Relaxed surfaces of Hf5TaN6 (C2/m)

Miller indices refer to the conventional cell with roughly a = 5.5 Å, b = 9.6 Å, c = 5.5 Å, beta = 109.5°. A slab's termination, or an adsorbate's site, needn't be the most stable one. Unless it was free, the lattice is the bulk crystal's, which may come from another functional.

A (10-1) slab (25 Hf, 30 N and 5 Ta atoms), relaxed in r2SCAN:
60
Lattice="6.3769 0 0 0 9.5566 0 0 0 24.0332" pbc="T T F"
N 3.19 0 7.347
N 0.007 0 7.434
N 3.205 3.204 7.427
N 6.375 3.186 7.418
N 3.205 6.352 7.427
N 6.375 6.371 7.418
Hf 1.613 1.584 7.63
Hf 4.771 1.592 7.631
Hf 1.591 4.778 7.627
Hf 1.613 7.972 7.63
Hf 4.771 7.964 7.631
Ta 4.817 4.778 7.745
Ta 3.197 0 9.711
Hf 6.373 0 9.749
N 1.583 1.605 9.782
N 4.797 1.604 9.784
Hf 3.191 3.182 9.758
Hf 6.372 3.225 9.758
N 1.617 4.778 9.774
Hf 6.372 6.331 9.758
Hf 3.191 6.374 9.758
N 1.583 7.952 9.782
N 4.797 7.952 9.784
N 4.757 4.778 9.858
N 0.002 0 12.031
N 3.171 0 12.002
Hf 1.586 1.592 12.017
Hf 4.775 1.564 12.017
N 3.185 3.166 12.017
N 6.364 3.166 12.017
Ta 1.586 4.778 12.017
Hf 4.775 4.778 12.017
N 3.185 6.391 12.017
N 6.364 6.391 12.017
Hf 1.586 7.965 12.017
Hf 4.775 7.993 12.017
N 4.752 1.604 14.249
N 4.793 4.778 14.176
N 4.752 7.952 14.249
Hf 3.176 0 14.284
Ta 6.352 0 14.322
N 1.589 1.605 14.251
Hf 3.178 3.225 14.275
Hf 6.358 3.182 14.276
N 1.555 4.778 14.26
Hf 3.178 6.331 14.275
Hf 6.358 6.374 14.276
N 1.589 7.952 14.251
Ta 4.732 4.778 16.288
Hf 1.56 1.584 16.403
Hf 4.779 1.592 16.402
Hf 1.582 4.778 16.406
Hf 1.56 7.972 16.403
Hf 4.779 7.964 16.402
N 3.165 0 16.6
N 3.174 3.186 16.615
N 6.345 3.204 16.606
N 3.174 6.371 16.615
N 6.345 6.352 16.606
N 6.359 0 16.687
